Relaxed point defects in Ca2Bi10O17 (P1)

Each is one defect in a periodic cell, named by the atoms that it adds and removes. Nearby atoms may have rearranged, and its site needn't be the most stable one. Unless it was free, the lattice is the bulk crystal's, which may come from another functional.

Ge in place of one Bi atom (Bi29Ca6GeO51, atomic moments summing to 0.7 μB), loosely relaxed in r2SCAN+rVV10:
87
Lattice="9.9387 -5.7323 0.0359 2.6746 6.1172 9.3609 0.6345 -8.1273 9.5864" pbc="T T T"
O 7.09 -4.293 0.682
O 1.773 -1.287 0.943
O 9.744 -5.066 2.246
Bi 7.578 -4.275 2.726
Bi 3.687 -4.171 3.112
Bi 1.577 -1.028 3.11
O 5.885 -2.989 3.344
Bi 5.407 -0.97 3.271
O 3.512 -1.711 3.768
O 1.487 -0.554 5.737
Bi 5.512 -5.962 6.047
Bi 8.012 -2.376 6.01
O 3.436 1.942 5.995
O 9.24 -7.89 6.13
O 6.186 -1.266 6.082
O 8.572 -0.189 6.124
Bi 0.914 -3.522 6.196
O 6.422 -3.943 6.514
Bi 2.185 3.846 6.494
Bi 7.394 -9.163 6.627
Bi 4.546 -2.59 6.628
Bi 6.789 0.948 6.592
Bi 9.429 -5.731 6.718
Ge 2.583 0.548 6.682
O 3.819 -5.202 7.134
O 6.816 -6.978 7.333
O 11.121 -4.396 7.541
O 3.668 -0.554 7.541
O 8.513 -2.553 8.042
O 1.348 -3.537 8.246
O 2.628 3.725 8.508
O 7.74 -9.394 8.644
O 5.038 -2.753 8.627
O 6.552 0.67 8.613
O 9.316 -6.22 8.698
O 2.032 -7.032 8.781
Bi 7.126 -3.695 9.265
Ca 6.141 -10.872 9.413
Ca 3.51 -4.319 9.424
Bi 4.702 2.866 9.434
Ca 12.288 0.131 9.456
Bi 9.814 -10.422 9.601
Ca 7.502 -7.316 9.635
Ca 10.917 -3.332 9.614
Ca 4.822 -0.678 9.609
Bi 11.291 -6.924 9.749
Bi 8.59 -0.164 9.652
Bi 3.974 -7.848 9.883
O 2.709 0.751 10.155
O 5.227 -5.818 10.266
O 6.946 -1.806 10.335
O 9.644 -8.434 10.413
O 8.932 -3.937 10.527
O 10.474 -1.13 10.519
O 1.753 -4.896 10.649
O 6.557 2.711 10.6
O 3.195 -2.218 10.69
O 5.863 -8.853 10.763
O 8.039 0.258 11.733
O 7.78 -6.51 11.847
O 10.672 -6.405 11.817
O 5.134 0.112 11.805
O 3.33 -7.329 11.945
O 9.312 -10.574 12.048
O 11.206 -3.444 12.093
O 4.17 2.699 12.127
Bi 2.988 0.891 12.228
Bi 5.567 -5.76 12.373
Bi 8.938 -4.692 12.424
Bi 6.886 -1.541 12.447
Bi 9.497 -8.177 12.515
Bi 1.664 -5.713 12.517
O 3.777 -4.52 12.515
O 6.721 -3.924 12.476
Bi 10.755 -1.481 12.586
Bi 3.41 -2.502 12.754
O 8.872 -2.188 13.174
O 11.42 -8.851 13.365
Bi 10.835 -6.705 15.564
Bi 6.656 -3.844 15.597
O 4.532 -3.06 15.621
O 6.736 -1.664 15.725
O 11.956 -4.543 15.796
Bi 4.835 -0.767 16.107
O 9.195 -5.748 16.585
O 11.978 -7.758 16.923
O 6.716 -4.163 17.712

Ge in place of one Bi atom (Bi29Ca6GeO51, charge +1), loosely relaxed in HSE06:
87
Lattice="9.9387 -5.7323 0.0359 2.6746 6.1172 9.3609 0.6345 -8.1273 9.5864" pbc="T T T"
O 7.081 -4.292 0.701
O 1.785 -1.289 0.94
O 9.754 -5.052 2.247
Bi 7.602 -4.244 2.721
Bi 3.709 -4.184 3.067
Bi 1.608 -1.04 3.084
Bi 5.41 -0.96 3.232
O 5.906 -2.957 3.261
O 3.528 -1.696 3.737
O 1.489 -0.532 5.785
Bi 7.97 -2.38 6.01
O 3.375 2.027 6.02
Bi 5.552 -5.962 6.075
O 6.18 -1.255 6.096
O 8.552 -0.188 6.115
O 9.224 -7.903 6.176
Bi 0.908 -3.518 6.198
O 6.359 -3.949 6.435
Bi 4.548 -2.525 6.629
Bi 6.811 0.96 6.627
Bi 2.025 3.815 6.576
Bi 7.478 -9.16 6.664
Bi 9.47 -5.703 6.745
Ge 2.588 0.59 6.694
O 3.829 -5.326 7.16
O 6.815 -6.975 7.354
O 3.732 -0.477 7.496
O 11.129 -4.375 7.57
O 8.474 -2.588 8.014
O 1.365 -3.582 8.217
O 2.596 3.728 8.536
O 5.035 -2.737 8.603
O 6.6 0.635 8.62
O 7.766 -9.396 8.659
O 9.363 -6.251 8.688
O 2.022 -7.059 8.77
Bi 7.15 -3.666 9.311
Ca 6.152 -10.874 9.412
Ca 3.528 -4.288 9.43
Ca 12.286 0.128 9.467
Bi 4.687 2.871 9.474
Bi 9.861 -10.42 9.628
Ca 7.544 -7.317 9.632
Ca 4.844 -0.669 9.603
Ca 10.954 -3.339 9.672
Bi 8.612 -0.144 9.681
Bi 11.314 -6.908 9.792
Bi 3.982 -7.815 9.904
O 2.716 0.754 10.181
O 5.187 -5.837 10.258
O 6.977 -1.795 10.345
O 9.705 -8.446 10.427
O 8.962 -3.961 10.496
O 1.787 -4.921 10.636
O 10.474 -1.132 10.551
O 6.556 2.711 10.564
O 5.847 -8.836 10.742
O 3.201 -2.211 10.707
O 8.028 0.257 11.741
O 7.779 -6.499 11.817
O 10.666 -6.409 11.819
O 5.151 0.133 11.795
O 3.33 -7.338 11.937
O 9.353 -10.574 12.044
O 11.23 -3.425 12.135
O 4.2 2.702 12.079
Bi 3.02 0.923 12.227
Bi 5.583 -5.74 12.322
O 6.729 -3.929 12.348
Bi 8.922 -4.709 12.388
Bi 6.9 -1.538 12.441
Bi 9.53 -8.186 12.514
Bi 1.679 -5.73 12.498
O 3.808 -4.501 12.525
Bi 10.734 -1.483 12.594
Bi 3.406 -2.505 12.753
O 8.857 -2.192 13.147
O 11.428 -8.845 13.347
Bi 10.805 -6.732 15.596
Bi 6.317 -3.871 15.588
O 4.374 -3.118 15.635
O 6.72 -1.814 15.748
O 11.923 -4.491 15.776
Bi 4.903 -0.72 16.142
O 9.197 -5.755 16.598
O 11.913 -7.775 16.958
O 6.657 -4.243 17.61

Ge in place of one Bi atom (Bi29Ca6GeO51, atomic moments summing to 0.7 μB), loosely relaxed in HSE06:
87
Lattice="9.9387 -5.7323 0.0359 2.6746 6.1172 9.3609 0.6345 -8.1273 9.5864" pbc="T T T"
O 7.091 -4.326 0.728
O 1.818 -1.245 0.954
O 9.778 -5.032 2.311
Bi 7.596 -4.27 2.758
Bi 3.659 -4.215 3.048
Bi 5.411 -1.017 3.237
Bi 1.649 -0.894 3.189
O 5.878 -3.019 3.27
O 3.529 -1.776 3.683
O 1.937 0.349 5.103
Bi 8.048 -2.509 6.041
O 9.067 -8.072 6.101
Bi 5.556 -6.034 6.095
O 6.247 -1.368 6.083
O 8.577 -0.281 6.115
Bi 0.757 -3.668 6.169
O 3.711 2.384 6.309
O 6.391 -4.009 6.483
Ge 2.849 0.833 6.522
Bi 4.581 -2.602 6.592
Bi 6.802 0.84 6.594
Bi 7.316 -9.205 6.688
Bi 1.991 3.956 6.669
Bi 9.728 -5.749 6.802
O 3.864 -5.343 7.179
O 3.83 -0.418 7.281
O 6.679 -7.134 7.429
O 11.355 -4.416 7.557
O 8.564 -2.617 8.063
O 1.283 -3.67 8.173
O 5.003 -2.755 8.583
O 6.6 0.549 8.592
O 2.512 3.797 8.635
O 7.746 -9.426 8.67
O 2.041 -7.089 8.762
O 9.239 -5.941 8.82
Bi 7.204 -3.72 9.312
Ca 6.14 -10.917 9.422
Ca 3.534 -4.318 9.451
Ca 12.282 0.172 9.544
Bi 4.646 2.917 9.509
Bi 9.816 -10.432 9.625
Ca 7.521 -7.318 9.646
Ca 4.836 -0.69 9.554
Ca 10.885 -3.361 9.661
Bi 8.61 -0.183 9.713
Bi 11.252 -6.87 9.776
Bi 3.971 -7.879 9.862
O 2.653 0.709 10.161
O 5.278 -5.809 10.252
O 9.641 -8.45 10.411
O 6.931 -1.844 10.353
O 6.544 2.63 10.531
O 1.749 -4.91 10.621
O 8.906 -3.832 10.642
O 3.131 -2.193 10.649
O 10.468 -1.129 10.605
O 5.849 -8.88 10.756
O 7.773 -6.487 11.843
O 10.653 -6.421 11.81
O 5.124 0.064 11.776
O 8.01 0.233 11.754
O 3.34 -7.303 11.89
O 4.175 2.643 11.98
O 9.316 -10.572 12.1
O 11.213 -3.463 12.152
Bi 3.009 0.887 12.206
Bi 5.584 -5.772 12.323
O 3.833 -4.47 12.426
Bi 9.52 -8.196 12.509
Bi 1.688 -5.68 12.515
Bi 8.904 -4.708 12.474
O 6.738 -3.966 12.546
Bi 6.909 -1.572 12.454
Bi 10.774 -1.511 12.642
Bi 3.393 -2.481 12.692
O 8.882 -2.17 13.234
O 11.432 -8.847 13.315
Bi 10.781 -6.757 15.604
Bi 6.193 -3.946 15.634
O 4.315 -2.989 15.674
O 6.667 -1.827 15.653
O 11.818 -4.647 15.846
Bi 4.909 -0.704 16.126
O 9.166 -5.845 16.626
O 11.876 -7.793 17.014
O 6.647 -4.137 17.673

Ge in place of one Bi atom (Bi29Ca6GeO51, charge -1), loosely relaxed in HSE06:
87
Lattice="9.9387 -5.7323 0.0359 2.6746 6.1172 9.3609 0.6345 -8.1273 9.5864" pbc="T T T"
O 7.102 -4.317 0.732
O 1.766 -1.29 0.921
O 9.724 -5.047 2.256
Bi 7.588 -4.238 2.76
Bi 1.605 -1.028 3.04
Bi 3.624 -4.158 3.057
O 5.898 -2.923 3.183
Bi 5.378 -0.937 3.265
O 3.507 -1.745 3.679
O 8.968 -8.023 6.117
Bi 8.041 -2.411 6.052
O 6.221 -1.303 6.088
O 1.323 -1.184 6.14
Bi 5.559 -5.995 6.168
Bi 0.82 -3.429 6.167
O 8.574 -0.227 6.18
Ge 2.668 0.268 6.269
O 6.497 -3.97 6.565
Bi 6.813 0.931 6.562
Bi 2.305 3.84 6.554
Bi 7.354 -9.299 6.741
Bi 9.518 -5.793 6.738
Bi 4.568 -2.562 6.655
O 4.217 2.806 6.678
Bi 2.213 -6.715 6.762
O 3.873 -5.197 7.205
O 11.281 -4.517 7.292
O 6.685 -7.055 7.514
O 3.666 -0.669 7.505
O 8.571 -2.611 8.062
O 1.3 -3.586 8.215
O 6.489 0.676 8.549
O 5.073 -2.752 8.637
O 2.514 3.806 8.6
O 7.774 -9.449 8.736
O 9.356 -6.201 8.713
O 2.012 -7.027 8.761
Bi 4.671 2.917 9.179
Bi 7.141 -3.691 9.278
Ca 3.513 -4.282 9.408
Ca 6.134 -10.874 9.531
Ca 10.892 -3.4 9.502
Ca 12.235 0.187 9.47
Bi 9.866 -10.422 9.606
Ca 7.553 -7.345 9.648
Ca 4.82 -0.652 9.572
Bi 11.333 -6.925 9.748
Bi 8.599 -0.153 9.683
Bi 3.958 -7.816 9.865
O 2.7 0.754 10.141
O 5.16 -5.757 10.275
O 6.986 -1.798 10.328
O 9.694 -8.463 10.432
O 8.961 -3.979 10.493
O 10.407 -1.151 10.508
O 6.451 2.665 10.535
O 1.798 -4.896 10.67
O 3.204 -2.239 10.698
O 5.832 -8.8 10.779
O 8.042 0.224 11.741
O 7.766 -6.511 11.821
O 10.663 -6.424 11.795
O 5.1 0.144 11.787
O 3.318 -7.319 11.907
O 9.361 -10.58 12.107
O 11.193 -3.443 12.057
Bi 2.973 0.916 12.203
Bi 5.575 -5.733 12.319
O 6.732 -3.933 12.316
O 4.128 2.713 12.346
Bi 8.921 -4.719 12.377
Bi 6.898 -1.545 12.43
Bi 9.534 -8.191 12.517
Bi 1.663 -5.726 12.52
Bi 10.71 -1.516 12.554
O 3.818 -4.492 12.724
Bi 3.387 -2.48 12.763
O 8.845 -2.222 13.14
O 11.419 -8.864 13.327
O 4.422 -2.805 15.548
Bi 10.813 -6.699 15.616
Bi 6.309 -3.826 15.636
O 6.701 -1.622 15.732
O 11.772 -4.56 15.841
O 9.177 -5.795 16.668
O 11.956 -7.75 16.941
O 6.781 -3.961 17.713

Ti in place of one Bi atom (Bi29Ca6O51Ti, charge +1), loosely relaxed in r2SCAN+rVV10:
87
Lattice="9.9387 -5.7323 0.0359 2.6746 6.1172 9.3609 0.6345 -8.1273 9.5864" pbc="T T T"
O 6.991 -4.271 0.816
O 1.741 -1.256 0.812
O 9.788 -5.303 2.429
Bi 7.389 -4.198 2.875
Bi 1.595 -0.825 2.923
Bi 3.559 -4.332 3.044
O 5.65 -2.959 3.49
Bi 5.542 -0.843 3.466
O 3.621 -0.555 4.496
O 3.78 2.05 5.989
O 9.019 -7.93 6.129
Bi 5.525 -6.075 6.093
Bi 0.876 -3.347 6.079
Bi 8.245 -2.337 6.112
O 1.434 -1.088 6.08
O 6.401 -1.308 6.177
Ti 2.973 0.277 6.169
O 6.612 -4.023 6.436
Bi 2.201 3.461 6.378
Bi 4.776 -2.786 6.547
O 8.786 -0.198 6.521
Bi 9.56 -5.726 6.617
Bi 7.328 -9.194 6.693
Bi 6.944 0.934 6.69
O 11.363 -4.409 6.957
O 3.889 -5.142 7.055
O 3.905 -0.515 7.415
O 6.665 -7.063 7.506
O 1.271 -3.547 8.14
O 8.697 -2.717 8.132
O 2.504 3.679 8.418
O 5.114 -2.87 8.586
O 7.683 -9.372 8.718
O 9.411 -5.941 8.669
O 6.616 0.697 8.71
O 2.163 -6.977 8.815
Ca 3.454 -4.377 9.327
Bi 7.19 -3.792 9.307
Bi 9.741 -10.392 9.417
Ca 10.742 -3.427 9.358
Ca 12.286 0.088 9.449
Ca 6.086 -10.856 9.51
Ca 4.895 -0.781 9.52
Bi 4.609 2.83 9.464
Ca 7.556 -7.264 9.647
Bi 4.07 -7.84 9.746
Bi 11.292 -6.919 9.733
Bi 8.586 -0.185 9.723
O 2.503 0.801 10.104
O 5.228 -5.822 10.167
O 6.977 -1.854 10.326
O 9.589 -8.432 10.383
O 10.488 -1.255 10.508
O 1.634 -4.837 10.583
O 8.959 -3.941 10.635
O 3.223 -2.224 10.617
O 6.451 2.814 10.657
O 5.825 -8.811 10.971
O 3.311 -7.232 11.703
O 5.078 0.106 11.656
O 7.758 -6.525 11.847
O 10.696 -6.448 11.818
O 7.944 0.259 11.796
O 4.043 2.717 11.965
O 9.251 -10.595 12.212
Bi 2.876 0.91 12.168
Bi 5.493 -5.817 12.274
O 6.661 -3.966 12.406
Bi 6.824 -1.662 12.443
Bi 9.474 -8.165 12.484
Bi 1.586 -5.581 12.47
Bi 8.894 -4.699 12.514
O 3.743 -4.52 12.5
O 11.095 -3.522 12.468
Bi 10.687 -1.498 12.592
Bi 3.35 -2.496 12.685
O 11.386 -8.973 13.214
O 8.769 -2.23 13.169
Bi 10.931 -6.532 15.616
Bi 6.39 -3.863 15.583
O 4.431 -3.088 15.634
O 11.798 -4.448 15.84
O 6.695 -1.753 15.757
Bi 4.658 -0.827 16.136
O 9.26 -5.679 16.662
O 12.35 -7.147 16.979
O 6.675 -4.266 17.632

Ti in place of one Bi atom (Bi29Ca6O51Ti, charge -1), loosely relaxed in r2SCAN+rVV10:
87
Lattice="9.9387 -5.7323 0.0359 2.6746 6.1172 9.3609 0.6345 -8.1273 9.5864" pbc="T T T"
O 7.132 -4.395 0.71
O 1.663 -1.232 0.924
O 9.729 -5.17 2.374
Bi 7.548 -4.279 2.798
Bi 1.518 -0.97 3.029
Bi 3.63 -4.181 3.082
O 5.785 -3.012 3.068
Bi 5.391 -0.986 3.159
O 3.492 -1.638 3.807
O 6.526 -1.328 5.933
Bi 2.835 0.558 5.997
O 9.106 -7.925 6.09
Bi 5.547 -6.042 6.102
O 10.792 -1.329 6.141
Bi 8.685 -2.155 6.198
O 6.503 -4.083 6.258
Bi 1.031 -3.208 6.256
O 3.981 2.561 6.324
O 9.446 -10.576 6.408
Bi 4.905 -2.662 6.46
O 1.378 -0.955 6.746
Bi 6.508 0.753 6.701
Bi 9.15 -5.887 6.797
Ti 2.401 3.668 6.766
O 8.539 -0.129 6.92
O 11.417 -3.833 7.021
O 3.835 -5.226 7.156
O 4.36 -0.218 7.242
O 7.016 -6.672 7.443
O 8.693 -2.718 8.219
O 1.355 -3.489 8.322
O 5.159 -2.756 8.513
O 2.464 3.929 8.526
O 7.75 -9.438 8.634
O 1.828 -7.052 8.708
O 6.548 0.761 8.776
O 9.317 -5.96 8.857
Ca 3.505 -4.206 9.35
Ca 10.773 -3.34 9.344
Ca 6.101 -10.934 9.39
Bi 7.189 -3.762 9.46
Bi 4.62 2.865 9.486
Bi 9.83 -10.388 9.625
Ca 7.509 -7.384 9.636
Ca 4.819 -0.714 9.563
Ca 12.147 0.228 9.579
Bi 8.539 -0.208 9.702
Bi 3.882 -7.779 9.839
Bi 11.196 -6.919 9.752
O 2.531 0.86 10.11
O 5.134 -5.785 10.225
O 6.89 -1.795 10.357
O 9.589 -8.399 10.472
O 1.818 -5.036 10.588
O 10.473 -1.23 10.578
O 6.446 2.826 10.605
O 5.775 -8.809 10.658
O 9.012 -3.826 10.657
O 3.287 -2.187 10.684
O 5.096 0.179 11.712
O 7.743 -6.488 11.802
O 10.614 -6.323 11.839
O 7.93 0.267 11.816
O 3.345 -7.341 11.926
O 4.051 2.758 12.023
O 9.321 -10.641 12.083
O 6.644 -3.905 12.152
Bi 2.891 0.922 12.196
Bi 5.536 -5.743 12.294
Bi 1.607 -5.58 12.545
Bi 8.906 -4.64 12.523
O 11.078 -3.511 12.537
Bi 6.761 -1.541 12.461
Bi 9.468 -7.989 12.649
O 3.778 -4.495 12.686
Bi 10.632 -1.495 12.662
O 11.345 -9.008 12.847
Bi 3.305 -2.474 12.77
O 8.711 -2.216 13.168
Bi 6.19 -3.908 15.665
O 4.256 -2.977 15.699
Bi 10.902 -6.956 15.903
Bi 10.197 -3.534 15.945
O 6.692 -1.768 15.944
Bi 4.856 -0.682 16.082
O 9.271 -5.515 16.499
O 6.623 -4.155 17.712

Ti in place of one Bi atom (Bi29Ca6O51Ti, atomic moments summing to 0.7 μB), loosely relaxed in r2SCAN+rVV10:
87
Lattice="9.9387 -5.7323 0.0359 2.6746 6.1172 9.3609 0.6345 -8.1273 9.5864" pbc="T T T"
O 7.155 -4.378 0.68
O 1.66 -1.25 0.948
O 9.723 -5.13 2.367
Bi 7.553 -4.247 2.77
Bi 1.486 -0.995 3.046
Bi 3.634 -4.204 3.086
O 5.78 -2.986 3.087
Bi 5.3 -0.98 3.154
O 3.435 -1.677 3.822
O 9.163 -7.932 6.039
O 6.571 -1.365 6.004
Bi 2.825 0.566 5.983
Bi 5.528 -6.073 6.081
Bi 8.779 -2.084 6.232
O 6.539 -4.156 6.338
Bi 1.087 -3.197 6.264
O 10.84 -1.18 6.363
O 4.02 2.552 6.351
O 9.477 -10.559 6.519
Bi 4.958 -2.716 6.482
Bi 7.554 -9.549 6.586
Bi 6.433 0.714 6.685
Bi 9.129 -5.893 6.762
O 1.384 -0.931 6.754
O 8.559 -0.018 6.795
Ti 2.453 3.679 6.802
O 11.404 -3.775 6.965
O 3.829 -5.23 7.163
O 4.343 -0.234 7.231
O 7.031 -6.81 7.335
O 1.381 -3.447 8.338
O 8.705 -2.609 8.255
O 5.159 -2.77 8.541
O 7.748 -9.425 8.643
O 1.673 -6.998 8.648
O 2.55 3.882 8.567
O 9.269 -5.944 8.821
O 6.548 0.736 8.752
Ca 10.774 -3.32 9.321
Ca 6.101 -10.921 9.383
Ca 3.511 -4.199 9.367
Bi 9.861 -10.421 9.536
Bi 7.218 -3.76 9.465
Bi 4.639 2.843 9.494
Ca 7.465 -7.368 9.593
Ca 4.819 -0.724 9.554
Ca 12.158 0.181 9.616
Bi 11.188 -6.887 9.749
Bi 8.522 -0.218 9.705
Bi 3.851 -7.777 9.859
O 2.493 0.862 10.111
O 5.127 -5.82 10.202
O 6.917 -1.781 10.344
O 9.571 -8.425 10.419
O 5.708 -8.803 10.641
O 1.808 -5.007 10.594
O 10.465 -1.246 10.573
O 6.471 2.805 10.615
O 9.054 -3.852 10.652
O 3.22 -2.158 10.677
O 5.09 0.169 11.699
O 7.708 -6.521 11.752
O 7.945 0.243 11.82
O 10.57 -6.377 11.875
O 3.334 -7.355 11.962
O 6.647 -3.909 12.024
O 4.052 2.74 12.033
O 9.316 -10.588 12.071
Bi 2.896 0.92 12.19
Bi 5.545 -5.73 12.267
Bi 6.759 -1.573 12.449
Bi 9.394 -8.143 12.509
Bi 1.622 -5.59 12.538
Bi 8.93 -4.712 12.493
O 3.767 -4.477 12.63
O 11.072 -3.533 12.6
Bi 10.59 -1.517 12.663
Bi 3.286 -2.466 12.761
O 11.316 -8.979 13.007
O 8.686 -2.259 13.178
Bi 6.22 -3.906 15.686
O 4.287 -2.98 15.695
Bi 10.923 -6.853 16.001
O 6.711 -1.768 16.031
Bi 4.873 -0.67 16.05
O 9.323 -5.464 16.462
O 6.633 -4.158 17.732

Ti in place of one Bi atom (Bi29Ca6O51Ti, charge +1), loosely relaxed in HSE06:
87
Lattice="9.9387 -5.7323 0.0359 2.6746 6.1172 9.3609 0.6345 -8.1273 9.5864" pbc="T T T"
O 7.195 -4.412 0.692
O 1.792 -1.291 0.919
O 9.762 -5.089 2.279
Bi 7.601 -4.251 2.741
Bi 3.681 -4.243 3.045
Bi 1.549 -1.063 3.003
O 5.862 -2.962 3.093
Bi 5.351 -0.976 3.154
O 3.474 -1.616 3.811
O 8.63 -0.248 5.938
Bi 5.472 -5.989 6.149
Bi 8.113 -2.511 6.11
Bi 2.786 0.689 6.051
O 9.022 -8.044 6.237
O 6.369 -1.271 6.164
O 6.389 -3.934 6.328
Bi 1.022 -3.187 6.261
O 9.56 -10.66 6.518
O 1.231 -0.849 6.481
O 3.967 2.679 6.508
Bi 4.677 -2.505 6.626
Bi 6.924 0.916 6.584
Bi 9.042 -5.955 6.754
O 11.313 -3.49 6.85
Ti 2.453 3.789 6.984
O 3.81 -5.189 7.211
O 11.121 -0.437 7.383
O 3.988 -0.319 7.39
O 6.916 -6.652 7.454
O 8.515 -2.656 8.149
O 1.405 -3.451 8.292
O 7.742 -9.529 8.607
O 5.09 -2.736 8.619
O 6.781 0.694 8.605
O 1.774 -6.963 8.742
O 2.671 3.705 8.715
O 9.299 -5.953 8.776
Ca 10.7 -3.339 9.27
Ca 6.169 -10.985 9.429
Ca 3.508 -4.189 9.421
Bi 4.737 2.833 9.444
Bi 9.938 -10.419 9.545
Bi 7.157 -3.75 9.512
Ca 4.909 -0.656 9.521
Ca 12.179 0.119 9.531
Ca 7.522 -7.419 9.578
Bi 8.63 -0.255 9.716
Bi 11.238 -6.85 9.774
Bi 3.91 -7.776 9.852
O 2.434 0.891 10.124
O 5.089 -5.806 10.239
O 9.63 -8.452 10.383
O 6.977 -1.768 10.35
O 9.025 -3.869 10.623
O 10.5 -1.304 10.603
O 6.546 2.759 10.601
O 5.748 -8.803 10.668
O 1.8 -4.846 10.68
O 3.158 -2.106 10.732
O 7.697 -6.525 11.746
O 5.141 0.198 11.656
O 10.535 -6.386 11.83
O 8.003 0.238 11.774
O 3.291 -7.333 11.914
O 6.639 -3.898 12.033
O 4.109 2.722 12.02
O 9.375 -10.594 12.091
Bi 2.931 0.934 12.156
Bi 5.552 -5.711 12.27
Bi 8.932 -4.775 12.43
Bi 6.832 -1.568 12.442
Bi 9.434 -8.222 12.472
Bi 1.658 -5.733 12.503
O 3.76 -4.475 12.642
O 11.106 -3.571 12.667
Bi 10.629 -1.569 12.678
Bi 3.38 -2.465 12.779
O 8.726 -2.242 13.184
O 11.366 -8.674 13.449
Bi 11.023 -7.2 15.591
Bi 6.168 -3.854 15.668
O 4.265 -2.921 15.746
Bi 10.306 -3.686 15.94
O 6.683 -1.713 15.959
Bi 4.861 -0.615 16.122
O 9.478 -5.92 16.545
O 6.727 -4.196 17.666

Ti in place of one Bi atom (Bi29Ca6O51Ti, atomic moments summing to 0.7 μB), relaxed in HSE06:
87
Lattice="9.9387 -5.7323 0.0359 2.6746 6.1172 9.3609 0.6345 -8.1273 9.5864" pbc="T T T"
O 7.138 -4.368 0.696
O 1.677 -1.253 0.962
O 9.728 -5.108 2.377
Bi 7.556 -4.225 2.763
Bi 1.512 -0.989 3.049
Bi 3.625 -4.211 3.054
O 5.802 -2.953 3.055
Bi 5.299 -0.971 3.142
O 3.446 -1.667 3.781
O 6.547 -1.38 6.047
Bi 2.815 0.578 6.015
O 9.149 -7.949 6.099
Bi 5.515 -6.075 6.113
Bi 8.777 -2.085 6.231
O 6.491 -4.161 6.322
Bi 1.059 -3.207 6.279
O 3.978 2.566 6.335
O 10.83 -1.223 6.357
O 9.464 -10.565 6.519
Bi 4.95 -2.721 6.495
Bi 7.56 -9.573 6.604
O 1.368 -0.94 6.708
O 8.554 -0.019 6.695
Bi 6.414 0.682 6.69
Bi 9.143 -5.92 6.776
Ti 2.439 3.676 6.82
O 11.422 -3.793 7.001
O 3.827 -5.27 7.194
O 4.321 -0.212 7.248
O 7.01 -6.768 7.365
O 8.712 -2.605 8.245
O 1.369 -3.454 8.33
O 5.157 -2.77 8.543
O 7.742 -9.427 8.648
O 2.534 3.9 8.564
O 1.677 -7.028 8.655
O 6.568 0.685 8.735
O 9.289 -5.984 8.814
Ca 10.781 -3.302 9.334
Ca 6.101 -10.903 9.389
Ca 3.516 -4.188 9.376
Bi 9.875 -10.402 9.538
Bi 7.238 -3.728 9.452
Bi 4.644 2.874 9.494
Ca 7.481 -7.365 9.588
Ca 4.831 -0.726 9.559
Ca 12.187 0.183 9.641
Bi 8.534 -0.195 9.726
Bi 11.193 -6.868 9.773
Bi 3.858 -7.753 9.88
O 2.476 0.861 10.132
O 5.112 -5.821 10.218
O 6.949 -1.783 10.349
O 9.589 -8.433 10.427
O 5.69 -8.787 10.65
O 1.806 -5.006 10.582
O 9.054 -3.88 10.627
O 10.463 -1.224 10.595
O 6.469 2.777 10.589
O 3.22 -2.145 10.684
O 5.09 0.183 11.7
O 7.712 -6.516 11.758
O 7.937 0.245 11.799
O 10.555 -6.385 11.859
O 3.319 -7.354 11.953
O 6.666 -3.91 12.025
O 4.068 2.738 12.039
O 9.339 -10.597 12.077
Bi 2.906 0.943 12.184
Bi 5.554 -5.702 12.261
Bi 6.789 -1.572 12.44
Bi 9.411 -8.144 12.499
Bi 1.614 -5.592 12.515
Bi 8.921 -4.721 12.461
O 3.786 -4.454 12.602
O 11.087 -3.517 12.573
Bi 10.593 -1.523 12.662
Bi 3.288 -2.464 12.75
O 11.324 -8.964 12.985
O 8.695 -2.249 13.138
Bi 6.178 -3.922 15.684
O 4.263 -2.988 15.713
Bi 10.925 -6.861 16.022
O 6.683 -1.8 16.001
Bi 4.877 -0.693 16.07
O 9.37 -5.473 16.488
O 6.616 -4.177 17.719

Ti in place of one Bi atom (Bi29Ca6O51Ti, charge -1), loosely relaxed in HSE06:
87
Lattice="9.9387 -5.7323 0.0359 2.6746 6.1172 9.3609 0.6345 -8.1273 9.5864" pbc="T T T"
O 7.113 -4.385 0.721
O 1.676 -1.235 0.934
O 9.729 -5.142 2.365
Bi 7.55 -4.254 2.786
Bi 3.618 -4.185 3.047
O 5.799 -2.984 3.039
Bi 1.531 -0.961 3.022
Bi 5.37 -0.982 3.141
O 3.485 -1.638 3.755
O 6.507 -1.342 5.985
Bi 2.829 0.567 6.025
O 9.101 -7.94 6.142
Bi 5.544 -6.043 6.138
O 6.457 -4.09 6.246
Bi 8.682 -2.152 6.207
O 10.79 -1.368 6.152
Bi 1.011 -3.218 6.27
O 3.945 2.577 6.311
O 9.44 -10.581 6.423
Bi 4.902 -2.663 6.476
O 1.368 -0.961 6.707
Bi 6.504 0.716 6.712
Bi 9.171 -5.913 6.81
Ti 2.391 3.665 6.785
O 8.544 -0.129 6.856
O 11.439 -3.848 7.056
O 3.834 -5.261 7.181
O 4.333 -0.202 7.259
O 7.002 -6.625 7.481
O 8.692 -2.72 8.21
O 1.338 -3.487 8.32
O 5.154 -2.76 8.515
O 2.448 3.939 8.526
O 7.746 -9.441 8.634
O 1.842 -7.071 8.715
O 9.346 -6.002 8.849
O 6.567 0.712 8.761
Ca 6.103 -10.917 9.393
Ca 3.507 -4.195 9.359
Bi 7.205 -3.736 9.447
Ca 10.777 -3.328 9.353
Bi 4.624 2.893 9.485
Bi 9.84 -10.364 9.627
Ca 7.528 -7.384 9.635
Ca 4.832 -0.718 9.563
Ca 12.165 0.231 9.583
Bi 8.548 -0.186 9.717
Bi 11.205 -6.903 9.782
Bi 3.885 -7.758 9.861
O 2.512 0.853 10.126
O 5.111 -5.784 10.242
O 6.921 -1.797 10.356
O 9.601 -8.405 10.49
O 1.811 -5.022 10.579
O 9.013 -3.861 10.632
O 10.462 -1.212 10.59
O 6.445 2.797 10.575
O 5.764 -8.795 10.662
O 3.294 -2.179 10.694
O 5.096 0.19 11.71
O 7.747 -6.483 11.81
O 10.607 -6.331 11.834
O 7.925 0.263 11.79
O 3.329 -7.343 11.92
O 4.065 2.752 12.023
O 9.335 -10.642 12.092
O 6.662 -3.909 12.151
Bi 2.901 0.944 12.186
Bi 5.542 -5.715 12.288
Bi 6.787 -1.54 12.445
Bi 1.598 -5.58 12.519
Bi 8.896 -4.65 12.493
O 11.094 -3.492 12.509
Bi 9.488 -7.989 12.641
O 3.798 -4.474 12.672
Bi 10.625 -1.5 12.652
O 11.357 -9 12.841
Bi 3.308 -2.473 12.761
O 8.716 -2.211 13.121
Bi 6.148 -3.917 15.664
O 4.234 -2.977 15.725
Bi 10.912 -6.957 15.917
O 6.665 -1.791 15.925
Bi 10.202 -3.56 15.956
Bi 4.863 -0.695 16.097
O 9.314 -5.522 16.515
O 6.602 -4.17 17.699
